Relaxed structures: In0.25Al0.75As/In0.8125Al0.1875P on InP(001)

Each layer is strained to the substrate's lattice, and an alloy is one quasirandom cell.

A superlattice of the two layers (Al22As24In26P24), relaxed in r2SCAN:
96
Lattice="8.3226 0 0 0 8.3226 0 0 0 34.0649" pbc="T T T"
Al 4.22 4.176 0.705
Al 8.261 4.176 0.682
Al 4.225 8.305 0.699
In 8.254 8.299 0.652
As 2.074 4.186 1.933
As 2.167 8.301 2.005
As 6.151 0.006 2.232
As 6.246 4.155 2.159
In 2.09 2.101 3.519
Al 6.231 6.227 3.543
Al 6.23 2.096 3.577
In 2.091 6.223 3.562
As 4.245 2.087 5.039
As 8.238 2.08 5.021
As 4.275 6.234 5.02
As 8.21 6.243 5
Al 4.201 4.174 6.364
Al 8.277 4.175 6.362
Al 4.203 8.308 6.37
Al 8.28 8.309 6.365
As 2.086 4.259 7.641
As 2.079 8.225 7.661
As 6.243 0.001 7.789
As 6.23 4.16 7.769
In 2.098 2.09 9.13
Al 6.229 2.092 9.134
Al 2.095 6.23 9.122
Al 6.231 6.231 9.134
As 8.214 2.166 10.547
As 4.173 6.245 10.529
As 8.315 6.156 10.461
As 4.274 2.078 10.614
Al 4.204 4.177 11.928
Al 8.274 4.178 11.934
Al 4.208 8.308 11.941
In 8.265 8.303 11.988
As 2.08 4.15 13.185
As 2.198 0.015 13.316
As 6.236 4.18 13.379
As 6.109 8.312 13.509
In 2.123 2.124 14.847
Al 6.204 2.119 14.809
In 2.123 6.203 14.798
Al 6.203 6.21 14.821
As 8.205 2.07 16.224
As 8.229 6.256 16.186
As 4.289 2.205 16.348
As 4.261 6.118 16.311
Al 4.216 4.183 17.814
In 8.267 4.183 17.76
In 4.214 8.303 17.763
In 8.259 8.302 17.809
P 2.173 4.164 19.055
P 2.096 0.002 19.17
P 6.148 4.269 19.228
P 6.213 8.217 19.344
In 2.122 2.119 20.587
In 6.206 2.115 20.638
In 2.117 6.208 20.59
Al 6.207 6.208 20.645
P 8.233 6.228 21.926
P 0.015 2.087 22.011
P 4.252 6.136 22.044
P 4.149 2.184 22.131
Al 4.173 4.177 23.443
In 8.313 4.178 23.44
In 4.171 8.303 23.444
In 8.311 8.3 23.439
P 2.186 4.174 24.783
P 6.137 4.16 24.803
P 6.233 0.001 24.92
P 2.088 8.317 24.899
In 2.12 2.12 26.327
In 6.207 2.118 26.333
In 2.119 6.208 26.319
In 6.204 6.205 26.326
P 0.003 6.225 27.727
P 8.318 2.097 27.759
P 4.157 6.146 27.846
P 4.171 2.177 27.875
Al 4.17 4.179 29.195
In 8.311 4.178 29.224
In 4.171 8.306 29.232
In 8.309 8.304 29.199
P 2.201 4.163 30.536
P 6.118 4.267 30.587
P 2.071 0.001 30.663
P 6.247 8.219 30.713
In 6.204 2.12 32.003
Al 6.206 6.202 32.011
In 2.125 2.124 32.064
In 2.121 6.202 32.066
P 8.195 6.112 33.346
P 8.299 2.202 33.436
P 4.297 6.237 33.478
P 4.195 2.082 33.569
